Relaxed surfaces of N30Ti29 (P3m1)

Miller indices refer to the conventional cell with roughly a = 3.0 Å, c = 72.3 Å. A slab's termination, or an adsorbate's site, needn't be the most stable one. Unless it was free, the lattice is the bulk crystal's, which may come from another functional.

A (0001) slab (N30Ti29), relaxed in r2SCAN with the first 51 atoms held:
59
Lattice="2.988 0 0 -1.494 2.5877 0 0 0 85.679" pbc="T T F"
N 1.494 0.863 12.152
Ti 0 1.725 13.449
N 1.494 0.863 14.738
Ti 0 0 15.921
N 0 1.725 17.149
Ti 1.494 0.863 18.391
N 0 0 19.606
Ti 0 1.725 20.818
N 1.494 0.863 22.05
Ti 0 0 23.278
N 0 1.725 24.498
Ti 1.494 0.863 25.719
N 0 0 26.944
Ti 0 1.725 28.17
N 1.494 0.863 29.393
Ti 0 0 30.616
N 0 1.725 31.839
Ti 1.494 0.863 33.063
N 0 0 34.287
Ti 0 1.725 35.51
N 1.494 0.863 36.734
Ti 0 0 37.956
N 0 1.725 39.18
Ti 1.494 0.863 40.406
N 0 0 41.628
Ti 0 1.725 42.849
N 1.494 0.863 44.075
Ti 0 0 45.301
N 0 1.725 46.522
Ti 1.494 0.863 47.745
N 0 0 48.971
Ti 0 1.725 50.193
N 1.494 0.863 51.416
Ti 0 0 52.642
N 0 1.725 53.865
Ti 1.494 0.863 55.086
N 0 0 56.311
Ti 0 1.725 57.536
N 1.494 0.863 58.759
Ti 0 0 59.981
N 0 1.725 61.207
Ti 1.494 0.863 62.431
N 0 0 63.654
Ti 0 1.725 64.876
N 1.494 0.863 66.102
Ti 0 0 67.329
N 0 1.725 68.546
Ti 1.494 0.863 69.766
N 0 0 71.007
Ti 0 1.725 72.224
N 1.494 0.863 73.412
N 0 0 7.524
Ti 1.494 0.863 8.283
N 0 1.725 9.825
Ti 0 0 10.956
Ti 0 0 74.742
N 1.494 0.863 75.911
Ti 0 1.725 77.446
N 0 0 78.209
